Relaxed surfaces of CaHf2Ir3 (P-3m1)

Miller indices refer to the conventional cell with roughly a = 4.7 Å, c = 5.7 Å. A slab's termination, or an adsorbate's site, needn't be the most stable one. Unless it was free, the lattice is the bulk crystal's, which may come from another functional.

A (01-11) slab (10 Ca, 20 Hf and 30 Ir atoms), relaxed in r2SCAN:
60
Lattice="4.6322 0 0 0 14.1218 0 0 0 31.5263" pbc="T T F"
Ir 0 2.795 7.812
Hf 2.316 3.879 8.288
Hf 0 10.752 8.36
Ca 2.316 7.19 8.614
Ca 0 14.062 8.602
Ir 2.316 11.993 8.824
Ir 0 5.326 8.887
Ir 2.316 1.579 9.786
Ir 0 8.636 9.858
Hf 0 2.989 10.344
Hf 2.316 9.988 10.412
Ir 0 11.675 10.839
Ir 2.316 4.705 10.872
Hf 2.316 13.267 11.198
Hf 0 6.229 11.315
Ir 0 0.47 11.918
Ir 2.316 7.588 12.037
Ca 2.316 2.244 12.467
Ca 0 9.307 12.574
Ir 0 3.962 12.998
Ir 2.316 11.015 12.974
Hf 0 12.449 13.538
Hf 2.316 5.371 13.58
Ir 2.316 13.986 14.083
Ir 0 6.94 14.181
Hf 0 1.454 14.602
Hf 2.316 8.51 14.695
Ir 2.316 2.862 15.283
Ir 0 9.916 15.372
Ca 0 4.558 15.763
Ca 2.316 11.619 15.763
Ir 2.316 6.255 16.243
Ir 0 13.323 16.154
Hf 2.316 0.607 16.831
Hf 0 7.662 16.924
Ir 0 2.176 17.346
Ir 2.316 9.253 17.443
Hf 2.316 3.745 17.947
Hf 0 10.79 17.988
Ir 0 5.154 18.528
Ir 2.316 12.223 18.553
Ca 0 13.932 18.952
Ca 2.316 6.873 19.06
Ir 2.316 1.529 19.49
Ir 0 8.647 19.608
Hf 0 2.888 20.211
Hf 2.316 9.971 20.328
Ir 2.316 4.411 20.654
Ir 0 11.563 20.687
Hf 2.316 13.25 21.114
Hf 0 6.128 21.182
Ir 0 0.481 21.668
Ir 2.316 7.537 21.741
Ir 0 3.791 22.639
Ir 2.316 11.245 22.702
Ca 2.316 1.927 22.912
Ca 0 9.177 22.925
Hf 2.316 5.237 23.238
Hf 0 12.487 23.166
Ir 0 6.322 23.714

A (0001) slab (3 Ca, 6 Hf and 9 Ir atoms), relaxed in r2SCAN with the first 8 atoms held:
18
Lattice="4.6322 0 0 -2.3161 4.0116 0 0 0 31.2732" pbc="T T F"
Ir 2.316 1.337 12.142
Ca 0 0 13.321
Ir 0 2.674 14.499
Hf 2.316 1.337 15.242
Ir 0 0 16.226
Hf 0 2.674 17.21
Ir 2.316 1.337 17.953
Ca 0 0 19.131
Ca 0 0 7.32
Ir 0 2.674 8.778
Hf 2.316 1.337 9.396
Ir 0 0 10.409
Hf 0 2.674 11.368
Ir 0 2.674 20.202
Hf 2.316 1.337 21.006
Ir 0 0 22.08
Hf 0 2.674 22.965
Ir 2.316 1.337 23.456

A (11-20) slab (5 Ca, 10 Hf and 15 Ir atoms), relaxed in r2SCAN:
30
Lattice="5.8106 0 0 0 8.0232 0 0 0 24.2844" pbc="T T F"
Ca 0 0 6.906
Hf 1.965 2.675 7.604
Hf 3.846 5.349 7.604
Ir 2.905 0 7.714
Ir 4.713 2.765 7.679
Ir 1.098 5.258 7.679
Hf 3.955 1.301 9.761
Ir 1.086 1.356 9.809
Hf 1.855 6.723 9.761
Ir 4.725 6.667 9.809
Ca 0 4.012 9.9
Ir 2.905 4.012 9.86
Ca 0 0 12.142
Ir 2.905 0 12.142
Hf 1.948 2.633 12.142
Ir 4.64 2.659 12.142
Ir 1.17 5.364 12.142
Hf 3.862 5.391 12.142
Ca 0 4.012 14.384
Ir 2.905 4.012 14.424
Hf 3.955 1.301 14.524
Ir 1.086 1.356 14.476
Hf 1.855 6.723 14.524
Ir 4.725 6.667 14.476
Ir 2.905 0 16.57
Ir 4.713 2.765 16.605
Ir 1.098 5.258 16.605
Hf 1.965 2.675 16.681
Hf 3.846 5.349 16.681
Ca 0 0 17.378

A (11-22) slab (6 Ca, 12 Hf and 18 Ir atoms), relaxed in r2SCAN:
36
Lattice="7.431 0 0 0 8.0232 0 0 0 26.228" pbc="T T F"
Ir 1.133 5.156 7.862
Hf 1.752 2.627 8.231
Ca 5.993 3.789 8.26
Ir 2.023 7.838 8.747
Hf 3.084 5.384 9.417
Ir 7.182 1.4 9.467
Ca 4.629 0.144 9.813
Ir 3.728 2.852 9.921
Hf 0.069 6.642 9.868
Ir 0.815 4.022 10.49
Ir 5.435 5.339 11.044
Hf 1.741 1.305 11.066
Hf 6.08 2.667 11.558
Ir 2.311 6.669 11.59
Ir 6.767 7.994 12.183
Ca 3.116 4.01 12.297
Ir 4.023 1.301 12.843
Hf 0.14 5.326 12.923
Hf 4.616 6.709 13.305
Ir 0.733 2.711 13.385
Ca 1.639 0.002 13.931
Ir 5.419 4.041 14.045
Ir 2.445 5.366 14.637
Hf 6.107 1.344 14.67
Hf 3.014 2.707 15.162
Ir 6.751 6.695 15.184
Ir 3.941 8.013 15.738
Ir 1.028 1.16 16.307
Ca 0.127 3.867 16.415
Hf 4.687 5.392 16.359
Ir 5.005 2.611 16.761
Hf 1.672 6.651 16.811
Ir 2.732 4.197 17.481
Ca 6.193 0.223 17.968
Hf 3.004 1.384 17.997
Ir 3.622 6.878 18.366

A (10-10) slab (4 Ca, 8 Hf and 12 Ir atoms), relaxed in r2SCAN with the first 8 atoms held:
24
Lattice="4.6322 0 0 0 5.8106 0 0 0 29.7292" pbc="T T F"
Hf 2.316 1.921 12.859
Ir 2.316 4.632 12.859
Ca 0 0 14.196
Ir 0 2.905 14.196
Ir 2.316 1.179 15.533
Hf 2.316 3.89 15.533
Hf 0 1.921 16.87
Ir 0 4.632 16.87
Hf 2.316 3.797 7.645
Ir 2.316 1.179 7.68
Hf 0 1.806 8.767
Ir 0 4.523 8.826
Ir 2.316 2.896 10.195
Ca 2.316 5.791 10.172
Ir 0 1.133 11.524
Hf 0 3.858 11.486
Ir 2.316 2.866 18.211
Ca 2.316 5.79 18.18
Ir 0 0.996 19.502
Hf 0 3.933 19.59
Ir 2.316 4.852 20.796
Hf 2.316 1.905 20.866
Ir 0 2.771 21.829
Ca 0 5.706 22.512

A (31-40) slab (10 Ca, 20 Hf and 30 Ir atoms), relaxed in r2SCAN:
60
Lattice="5.8106 0 0 0 16.7016 0 0 0 25.7753" pbc="T T F"
Ca 0.112 4.559 7.592
Hf 3.903 14.054 7.718
Ir 1.31 13.963 7.802
Ir 3.059 4.362 8.262
Ca 5.759 8.827 8.42
Hf 1.995 11.494 8.377
Ir 4.736 11.669 8.414
Hf 3.9 1.927 8.725
Ir 1.129 1.908 8.797
Ir 2.87 8.985 9.213
Hf 1.876 16.099 9.279
Ir 4.615 16.031 9.37
Hf 3.825 6.426 9.71
Ir 0.957 6.402 9.806
Ir 2.921 13.444 10.196
Ca 0.032 13.504 10.188
Hf 1.854 3.877 10.466
Ir 4.805 3.857 10.494
Hf 3.949 10.84 10.819
Ir 1.074 10.899 10.834
Ir 2.935 1.309 11.233
Ca 0.018 1.257 11.251
Hf 1.864 8.339 11.537
Ir 4.759 8.333 11.546
Hf 3.88 15.427 11.939
Ir 1.205 15.427 11.954
Ir 2.93 5.819 12.329
Ca 0.002 5.805 12.352
Hf 1.933 12.8 12.747
Ir 4.679 12.837 12.705
Hf 3.877 3.259 13.028
Ir 1.132 3.222 13.07
Ir 2.88 10.24 13.446
Ca 5.809 10.255 13.423
Hf 1.931 0.632 13.836
Ir 4.606 0.632 13.821
Ir 1.051 7.726 14.229
Hf 3.946 7.72 14.238
Ir 2.876 14.75 14.543
Ca 5.793 14.802 14.525
Ir 4.736 5.161 14.941
Hf 1.861 5.22 14.956
Ir 1.005 12.202 15.281
Hf 3.956 12.183 15.309
Ir 2.89 2.616 15.58
Ca 5.779 2.555 15.587
Ir 4.854 9.658 15.969
Hf 1.985 9.633 16.065
Ir 1.196 0.028 16.405
Hf 3.935 16.662 16.496
Ir 2.94 7.074 16.562
Ir 4.681 14.151 16.979
Hf 1.911 14.132 17.051
Ir 1.075 4.39 17.362
Hf 3.816 4.566 17.399
Ca 0.052 7.232 17.355
Ir 2.752 11.697 17.513
Ir 4.5 2.096 17.973
Hf 1.907 2.005 18.058
Ca 5.698 11.5 18.183

A (01-12) slab (5 Ca, 10 Hf and 15 Ir atoms), relaxed in r2SCAN:
30
Lattice="4.6322 0 0 0 9.9063 0 0 0 24.7725" pbc="T T F"
Ca 0 9.844 7.123
Hf 0 6.49 7.745
Ir 2.316 1.794 7.849
Hf 0 3.266 7.849
Ir 2.316 4.909 7.897
Ir 2.316 7.95 7.926
Hf 2.316 9.864 9.834
Ir 0 4.957 9.988
Ir 0 8.231 9.976
Ir 0 1.468 10.101
Hf 2.316 6.513 10.069
Ca 2.316 3.235 10.159
Ir 2.316 8.28 12.197
Hf 0 9.803 12.297
Ir 2.316 1.545 12.386
Ca 0 6.498 12.386
Hf 0 3.193 12.475
Ir 2.316 4.716 12.575
Ca 2.316 9.761 14.614
Ir 0 1.622 14.672
Hf 2.316 6.483 14.704
Ir 0 4.765 14.797
Ir 0 8.039 14.785
Hf 2.316 3.132 14.938
Ir 2.316 5.046 16.846
Ir 2.316 1.296 16.923
Ir 2.316 8.087 16.876
Hf 0 9.73 16.924
Hf 0 6.506 17.027
Ca 0 3.152 17.65

A (11-21) slab (10 Ca, 20 Hf and 30 Ir atoms), relaxed in r2SCAN:
60
Lattice="7.431 0 0 1.2315 13.5073 0 0 0 25.7774" pbc="T T F"
Ca 8.547 13.257 7.31
Ir 4.116 3.68 8.126
Ir 1.039 10.364 8.156
Hf 3.197 1.176 8.395
Hf 7.446 7.916 8.403
Ir 6.434 5.387 8.844
Ir 3.353 12.131 8.774
Hf 6.073 2.562 9.142
Ca 1.503 3.987 9.094
Hf 3.033 9.207 9.071
Ca 5.858 10.752 9.125
Ir 5.314 0.023 9.435
Ir 2.087 6.781 9.5
Ir 0.935 1.102 9.995
Ir 5.27 7.865 10.07
Hf 4.346 5.196 10.346
Hf 1.302 11.883 10.361
Ir 3.686 2.424 10.762
Ir 8.022 9.155 10.782
Hf 7.407 6.329 11.115
Hf 4.318 13.101 11.085
Ir 3.551 10.439 11.395
Ir 6.615 3.7 11.459
Ca 6.006 0.937 11.876
Ca 2.89 7.696 11.904
Ir 2.306 4.839 12.189
Ir 6.638 11.603 12.151
Hf 1.515 2.226 12.437
Hf 5.847 8.976 12.454
Ir 5.137 6.209 12.909
Ir 2.082 12.99 12.869
Hf 4.472 3.465 13.34
Hf 1.372 10.223 13.323
Ir 3.682 0.852 13.589
Ir 8.012 7.595 13.626
Ca 7.412 4.755 13.901
Ca 4.329 11.503 13.874
Ir 6.803 1.992 14.318
Ir 3.668 8.76 14.382
Hf 2.9 6.098 14.692
Hf 7.243 12.87 14.663
Ir 2.301 3.267 15.016
Ir 6.627 10.044 14.996
Hf 1.642 0.496 15.432
Hf 5.916 7.316 15.416
Ir 1.948 11.334 15.707
Ir 5.053 4.589 15.782
Ir 0.673 5.669 16.342
Ir 5.132 12.418 16.277
Hf 7.346 3.13 16.635
Ca 4.485 1.704 16.683
Ca 1.361 8.447 16.652
Hf 4.185 9.992 16.707
Ir 6.985 0.304 16.934
Ir 3.866 7.067 17.004
Hf 2.79 4.516 17.382
Hf 7.204 11.283 17.375
Ir 6.179 8.835 17.622
Ir 1.871 2.012 17.651
Ca 6.103 5.942 18.468

A (21-30) slab (14 Ca, 28 Hf and 42 Ir atoms), relaxed in r2SCAN:
84
Lattice="5.8106 0 0 0 24.5113 0 0 0 25.6337" pbc="T T F"
Ca 0.127 0.022 7.245
Ir 3.072 24.3 7.882
Hf 3.886 9.582 8.215
Ir 1.185 21.761 8.236
Hf 3.922 21.828 8.164
Ir 1.283 9.472 8.266
Ca 5.753 4.268 8.446
Ca 5.784 16.503 8.421
Hf 1.982 6.964 8.629
Hf 1.971 19.237 8.618
Ir 4.704 7.132 8.678
Ir 4.729 19.292 8.686
Ir 2.866 4.361 9.229
Ir 2.879 16.625 9.24
Hf 3.816 1.744 9.498
Ir 0.956 1.706 9.593
Hf 3.81 14.035 9.608
Ir 1.044 14.001 9.687
Hf 1.838 11.442 9.96
Ir 4.6 11.413 10.04
Hf 1.862 23.637 10.038
Ir 4.806 23.629 10.074
Ir 2.898 8.749 10.61
Ca 0.006 8.781 10.63
Ca 0.013 20.993 10.619
Ir 2.917 20.978 10.614
Ir 1.073 6.125 11.013
Hf 3.941 6.065 10.99
Hf 3.95 18.308 11
Ir 1.09 18.371 11.027
Hf 1.865 3.499 11.481
Ir 4.761 3.494 11.488
Ir 4.726 15.721 11.515
Hf 1.852 15.763 11.53
Ir 2.935 0.911 12.04
Ca 0.009 0.894 12.078
Ca 0.008 13.13 12.092
Ir 2.93 13.179 12.087
Ir 1.197 10.538 12.542
Hf 3.867 10.558 12.55
Ir 1.151 22.778 12.575
Hf 3.879 22.811 12.552
Hf 1.943 7.826 13.083
Ir 4.613 7.845 13.091
Hf 1.931 20.084 13.081
Ir 4.66 20.117 13.058
Ir 2.881 5.204 13.547
Ca 5.803 5.254 13.541
Ir 2.876 17.473 13.593
Ca 5.802 17.49 13.556
Hf 3.958 2.621 14.104
Ir 1.085 2.662 14.119
Ir 1.05 14.89 14.146
Hf 3.946 14.885 14.153
Ir 4.721 0.013 14.607
Hf 1.86 0.076 14.634
Hf 1.87 12.319 14.644
Ir 4.737 12.258 14.621
Ir 2.912 9.635 15.023
Ca 5.805 9.602 15.004
Ir 2.894 21.917 15.02
Ca 5.798 21.902 15.015
Ir 1.211 6.971 15.594
Ir 1.005 19.266 15.56
Hf 3.949 19.258 15.596
Hf 3.973 6.941 15.674
Ir 4.766 4.382 15.947
Hf 2.001 4.349 16.026
Ir 4.854 16.677 16.04
Hf 1.995 16.639 16.135
Ir 2.932 1.758 16.393
Ir 2.945 14.023 16.404
Ir 1.082 23.603 16.948
Ir 1.106 11.251 16.955
Hf 3.829 11.419 17.005
Hf 3.839 23.658 17.016
Ca 0.027 1.88 17.212
Ca 0.057 14.116 17.188
Hf 1.925 8.802 17.419
Ir 4.527 8.911 17.367
Ir 4.625 21.134 17.398
Hf 1.888 21.067 17.469
Ir 2.738 18.595 17.751
Ca 5.684 18.361 18.388

A (0001) slab (6 Ca, 12 Hf and 18 Ir atoms), relaxed in r2SCAN:
36
Lattice="4.6322 0 0 0 8.0232 0 0 0 32.4518" pbc="T T F"
Ca 0 8.004 7.408
Ir 2.316 6.722 8.845
Ir 0 2.566 8.964
Hf 0 5.309 9.416
Hf 2.316 1.334 9.505
Ir 2.316 4.048 10.419
Ir 0 7.952 10.457
Hf 2.316 6.666 11.4
Hf 0 2.671 11.451
Ir 0 5.342 12.229
Ir 2.316 1.322 12.27
Ca 2.316 4.014 13.319
Ca 0 8.009 13.329
Ir 0 2.671 14.495
Ir 2.316 6.686 14.49
Hf 2.316 1.336 15.239
Hf 0 5.348 15.235
Ir 2.316 4.016 16.223
Ir 0 8.019 16.229
Hf 0 2.676 17.213
Hf 2.316 6.687 17.216
Ir 2.316 1.34 17.957
Ir 0 5.349 17.962
Ca 2.316 4.026 19.123
Ca 0 8.021 19.133
Ir 0 2.69 20.182
Ir 2.316 6.692 20.223
Hf 2.316 1.341 21
Hf 0 5.369 21.051
Ir 2.316 4.083 21.995
Ir 0 7.987 22.033
Hf 0 2.677 22.947
Hf 2.316 6.726 23.036
Ir 2.316 1.446 23.488
Ir 0 5.313 23.607
Ca 2.316 4.031 25.043

A (12-33) slab (18 Ca, 36 Hf and 54 Ir atoms), relaxed in r2SCAN:
108
Lattice="12.2556 0 0 -1.7508 14.7586 0 0 0 25.7653" pbc="T T F"
Ca 0.215 0.185 7.3
Ir 2.824 1.391 8.118
Ir 1.9 8.799 8.093
Hf 5.238 2.367 8.188
Ca 3.611 6.398 8.24
Hf 4.327 9.736 8.177
Ca 2.739 13.768 8.223
Ir 7.354 10.397 8.346
Ir 8.175 3.06 8.355
Hf 10.579 4.271 8.523
Hf 9.744 11.6 8.513
Ir 0.814 5.367 8.722
Ir -0.114 12.827 8.686
Ir 6.034 7.981 9.139
Ir 6.918 0.588 9.164
Hf 9.648 1.232 9.239
Hf 8.842 8.556 9.176
Ca 6.797 12.947 9.314
Ir -0.106 2.251 9.421
Ca 7.645 5.58 9.372
Hf 2.497 3.473 9.544
Ir -0.978 9.633 9.475
Hf 1.612 10.856 9.535
Ir 4.191 11.717 9.839
Ir 5.067 4.343 9.855
Ir 10.471 6.608 10.15
Ir 9.608 14.038 10.089
Hf 0.862 7.596 10.195
Hf 1.793 0.236 10.255
Ir 3.459 8.69 10.538
Ir 4.367 1.312 10.584
Hf 6.997 2.589 10.787
Hf 6.132 9.961 10.761
Ir 9.633 3.549 10.865
Ir 8.754 10.911 10.863
Ca 0.025 4.588 11.186
Ca -0.854 11.98 11.175
Ir 2.662 5.836 11.348
Hf 5.241 6.753 11.407
Ir 1.793 13.198 11.376
Hf 4.374 14.116 11.412
Ir 7.906 7.79 11.633
Ir 8.768 0.399 11.667
Hf 11.398 1.498 11.902
Hf 10.519 8.88 11.898
Ir 1.766 2.435 12.031
Ir 0.899 9.804 12.013
Ca 4.341 3.642 12.35
Ca 3.466 11.001 12.334
Ir 7.016 4.902 12.523
Ir 6.141 12.272 12.503
Hf 9.601 5.809 12.621
Hf 8.716 13.18 12.587
Ir 0 6.863 12.883
Ir -0.875 14.242 12.883
Hf 2.655 7.917 13.145
Hf 3.539 0.546 13.178
Ir 5.239 8.825 13.243
Ir 6.115 1.454 13.262
Ca 8.79 2.725 13.431
Ca 7.914 10.084 13.416
Ir 10.489 11.291 13.735
Ir 11.357 3.923 13.753
Hf 1.737 4.846 13.867
Hf 0.857 12.228 13.863
Ir 4.35 5.936 14.132
Ir 3.487 13.327 14.098
Ir 10.463 0.528 14.389
Hf 7.015 6.973 14.358
Ir 9.594 7.89 14.417
Hf 6.131 14.369 14.354
Ca 0.854 1.746 14.59
Ca -0.025 9.138 14.58
Ir 3.501 2.815 14.902
Ir 2.623 10.177 14.9
Hf 6.124 3.765 15.004
Hf 5.259 11.137 14.978
Ir 8.797 5.036 15.228
Ir 7.889 12.414 15.181
Hf 10.462 13.49 15.51
Hf 11.394 6.13 15.57
Ir 1.784 7.118 15.615
Ir 0.896 14.447 15.676
Ir 8.064 2.009 15.927
Ir 7.189 9.383 15.91
Hf 10.644 2.87 16.23
Hf 9.759 10.253 16.221
Ir 0.978 4.093 16.29
Ir 0.106 11.475 16.344
Ca 4.611 8.146 16.393
Ca 5.458 0.78 16.451
Hf 2.608 12.494 16.527
Hf 3.413 5.17 16.589
Ir 6.222 5.745 16.626
Ir 5.338 13.138 16.601
Ir -0.814 8.359 17.043
Ir 0.114 0.899 17.079
Hf 1.676 9.455 17.242
Hf 2.511 2.126 17.252
Ir 4.902 3.329 17.419
Ir 4.081 10.666 17.41
Ca 8.645 7.329 17.526
Ca 7.766 14.717 17.542
Hf 7.929 3.99 17.588
Hf 7.018 11.36 17.577
Ir 9.432 12.335 17.647
Ir 10.355 4.927 17.672
Ca -0.215 13.541 18.465

A (12-32) slab (8 Ca, 16 Hf and 24 Ir atoms), relaxed in r2SCAN:
48
Lattice="7.431 0 0 1.656 10.8097 0 0 0 24.6238" pbc="T T F"
Ca 7.359 0.004 7.256
Hf 2.894 3.506 7.829
Ir 4.766 1.567 7.89
Ir 0.918 5.64 7.907
Hf 6.071 7.226 7.871
Ir 3.826 8.906 7.866
Ca 6.108 3.997 8.408
Hf 1.699 7.819 8.939
Hf 2.855 0.391 8.985
Ir 3.773 5.832 8.971
Ir 6.891 9.449 9.023
Ir 0.949 2.287 9.063
Hf 5.929 1.198 10.216
Ir 3.76 3.022 10.306
Hf 1.44 4.761 10.313
Ir 6.736 6.543 10.28
Ca 4.516 8.363 10.411
Ir 2.178 10.151 10.369
Hf 4.473 5.327 11.547
Ir 3.811 0.074 11.564
Ir 6.543 3.502 11.621
Ir 2.222 7.133 11.649
Hf 7.507 8.955 11.61
Ca 1.488 1.77 11.669
Ir 6.652 0.586 12.975
Ir 2.332 4.217 13.003
Ca 7.387 5.949 12.955
Hf 3.024 9.574 13.014
Hf 4.402 2.392 13.077
Ir 5.064 7.645 13.06
Ca 6.014 10.165 14.213
Ir 2.139 1.176 14.344
Hf 7.435 2.958 14.311
Ir 5.115 4.697 14.318
Ir 8.353 8.377 14.255
Hf 2.946 6.521 14.408
Ir 7.926 5.432 15.561
Hf 6.019 7.327 15.638
Ir 3.639 9.079 15.601
Ir 5.102 1.886 15.653
Hf 8.832 10.71 15.685
Ca 2.766 3.721 16.216
Ir 0.526 2.079 16.717
Ir 4.109 6.152 16.733
Hf 2.803 0.493 16.753
Hf 5.981 4.213 16.795
Ir 6.705 9.623 16.757
Ca 1.515 7.715 17.367
